Relaxed surfaces of SrPtGe3 (I4mm)

Miller indices refer to the conventional cell with roughly a = 4.5 Å, c = 10.2 Å. A slab's termination, or an adsorbate's site, needn't be the most stable one. Unless it was free, the lattice is the bulk crystal's, which may come from another functional.

A (100) slab (12 Ge, 4 Pt and 4 Sr atoms), relaxed in RPBE:
20
Lattice="4.5842 0 0 0 10.353 0 0 0 22.2764" pbc="T T F"
Ge 2.292 7.741 7.524
Ge 0 6.205 7.645
Ge 2.292 2.644 7.673
Sr 0 0.007 7.795
Pt 0 3.724 7.955
Ge 0 7.635 9.913
Pt 2.292 8.799 9.906
Ge 2.292 0.996 9.971
Sr 2.292 5.142 10.017
Ge 0 2.475 10.087
Ge 2.292 7.652 12.19
Ge 0 6.172 12.305
Sr 0 10.319 12.259
Ge 2.292 2.458 12.363
Pt 0 3.623 12.371
Pt 2.292 8.9 14.321
Sr 2.292 5.184 14.482
Ge 2.292 1.029 14.631
Ge 0 7.82 14.603
Ge 0 2.564 14.752

A (100) slab with O added as an adsorbate (24 Ge, 1 O, 8 Pt and 8 Sr atoms), relaxed in RPBE with the first 20 atoms held:
41
Lattice="9.1685 0 0 0 10.353 0 0 0 22.2764" pbc="T T F"
Ge 2.292 7.741 6.274
Ge 6.876 7.741 6.274
Ge 2.292 2.644 6.423
Ge 6.876 2.644 6.423
Ge 0 6.205 6.395
Ge 4.584 6.205 6.395
Sr 0 0.007 6.545
Sr 4.584 0.007 6.545
Pt 0 3.724 6.705
Pt 4.584 3.724 6.705
Ge 2.292 0.996 8.721
Ge 6.876 0.996 8.721
Ge 0 7.635 8.663
Ge 4.584 7.635 8.663
Pt 2.292 8.799 8.656
Pt 6.876 8.799 8.656
Ge 0 2.475 8.837
Ge 4.584 2.475 8.837
Sr 2.292 5.142 8.767
Sr 6.876 5.142 8.767
Ge 0 6.168 10.867
Sr 4.584 0.005 10.989
Ge 2.255 7.678 10.986
Ge 6.914 7.678 10.986
Sr 0 10.327 11.023
Ge 2.297 2.517 11.123
Ge 6.871 2.517 11.123
Pt 4.584 3.648 11.12
Pt 0 3.652 11.099
Ge 4.584 6.181 11.14
Pt 2.309 8.951 13.122
Pt 6.86 8.951 13.122
Ge 4.584 7.899 13.334
Ge 2.327 1.093 13.376
Ge 6.841 1.092 13.376
Ge 0 2.526 13.448
Sr 2.021 5.336 13.446
Sr 7.147 5.336 13.446
Ge 4.584 2.67 13.519
Ge 0 8.179 13.791
O 0 6.417 14.264

A (100) slab with O added as an adsorbate (24 Ge, 1 O, 8 Pt and 8 Sr atoms), relaxed in RPBE with the first 20 atoms held:
41
Lattice="9.1685 0 0 0 10.353 0 0 0 22.2764" pbc="T T F"
Ge 2.292 7.741 6.274
Ge 6.876 7.741 6.274
Ge 2.292 2.644 6.423
Ge 6.876 2.644 6.423
Ge 0 6.205 6.395
Ge 4.584 6.205 6.395
Sr 0 0.007 6.545
Sr 4.584 0.007 6.545
Pt 0 3.724 6.705
Pt 4.584 3.724 6.705
Ge 2.292 0.996 8.721
Ge 6.876 0.996 8.721
Ge 0 7.635 8.663
Ge 4.584 7.635 8.663
Pt 2.292 8.799 8.656
Pt 6.876 8.799 8.656
Ge 0 2.475 8.837
Ge 4.584 2.475 8.837
Sr 2.292 5.142 8.767
Sr 6.876 5.142 8.767
Ge 2.296 7.65 10.957
Ge 6.873 7.65 10.957
Sr 0 10.319 10.975
Sr 4.584 10.319 10.974
Ge 2.297 2.508 11.135
Ge 6.871 2.508 11.135
Pt 0 3.634 11.065
Pt 4.584 3.643 11.124
Ge 0 6.185 11.063
Ge 4.584 6.174 11.185
Pt 2.292 8.966 13.056
Pt 6.876 8.966 13.056
Ge 0 7.878 13.327
Ge 2.462 1.063 13.403
Ge 6.707 1.063 13.403
Ge 4.584 7.877 13.408
Ge 0 2.501 13.451
Ge 4.584 2.669 13.533
Sr 2.027 5.159 13.493
Sr 7.141 5.159 13.493
O 0 4.072 14.389

A (100) slab (24 Ge, 8 Pt and 8 Sr atoms), relaxed in RPBE with the first 20 atoms held:
40
Lattice="9.1685 0 0 0 10.353 0 0 0 22.2764" pbc="T T F"
Ge 2.292 7.741 6.274
Ge 6.876 7.741 6.274
Ge 2.292 2.644 6.423
Ge 6.876 2.644 6.423
Ge 0 6.205 6.395
Ge 4.584 6.205 6.395
Sr 0 0.007 6.545
Sr 4.584 0.007 6.545
Pt 0 3.724 6.705
Pt 4.584 3.724 6.705
Ge 2.292 0.996 8.721
Ge 6.876 0.996 8.721
Ge 0 7.635 8.663
Ge 4.584 7.635 8.663
Pt 2.292 8.799 8.656
Pt 6.876 8.799 8.656
Ge 0 2.475 8.837
Ge 4.584 2.475 8.837
Sr 2.292 5.142 8.767
Sr 6.876 5.142 8.767
Ge 2.292 7.654 10.939
Ge 6.876 7.654 10.939
Sr 0 10.313 11.014
Sr 4.584 10.313 11.016
Ge 2.291 2.458 11.11
Ge 6.877 2.458 11.11
Pt 0 3.617 11.121
Pt 4.584 3.618 11.12
Ge 0 6.172 11.065
Ge 4.584 6.171 11.069
Pt 2.294 8.895 13.077
Pt 6.874 8.895 13.077
Sr 2.294 5.177 13.246
Sr 6.874 5.177 13.246
Ge 2.286 1.031 13.371
Ge 6.882 1.031 13.37
Ge 0 7.786 13.357
Ge 4.584 7.78 13.361
Ge 0 2.569 13.507
Ge 4.584 2.565 13.501

A (100) slab with CO added as an adsorbate (1 C, 24 Ge, 1 O, 8 Pt and 8 Sr atoms), relaxed in RPBE with the first 20 atoms held:
42
Lattice="9.1685 0 0 0 10.353 0 0 0 22.2764" pbc="T T F"
Ge 2.292 7.741 6.274
Ge 6.876 7.741 6.274
Ge 2.292 2.644 6.423
Ge 6.876 2.644 6.423
Ge 0 6.205 6.395
Ge 4.584 6.205 6.395
Sr 0 0.007 6.545
Sr 4.584 0.007 6.545
Pt 0 3.724 6.705
Pt 4.584 3.724 6.705
Ge 2.292 0.996 8.721
Ge 6.876 0.996 8.721
Ge 0 7.635 8.663
Ge 4.584 7.635 8.663
Pt 2.292 8.799 8.656
Pt 6.876 8.799 8.656
Ge 0 2.475 8.837
Ge 4.584 2.475 8.837
Sr 2.292 5.142 8.767
Sr 6.876 5.142 8.767
Ge 6.876 7.668 10.939
Ge 2.292 2.524 10.991
Ge 4.591 6.182 11.026
Ge 9.162 6.182 11.026
Ge 2.292 7.725 11.033
Sr 4.586 10.333 11.019
Sr 9.167 10.333 11.019
Ge 6.876 2.471 11.094
Pt 4.585 3.634 11.116
Pt 9.167 3.634 11.116
Pt 6.876 8.925 13.074
Ge 2.292 1.149 13.218
Sr 6.876 5.142 13.221
Sr 2.292 5.163 13.22
Ge 4.672 7.716 13.265
Ge 9.081 7.716 13.265
Pt 2.292 8.843 13.335
Ge 6.876 1.046 13.358
Ge 4.589 2.595 13.516
Ge 9.164 2.595 13.516
C 2.292 9.08 15.224
O 2.291 9.189 16.381
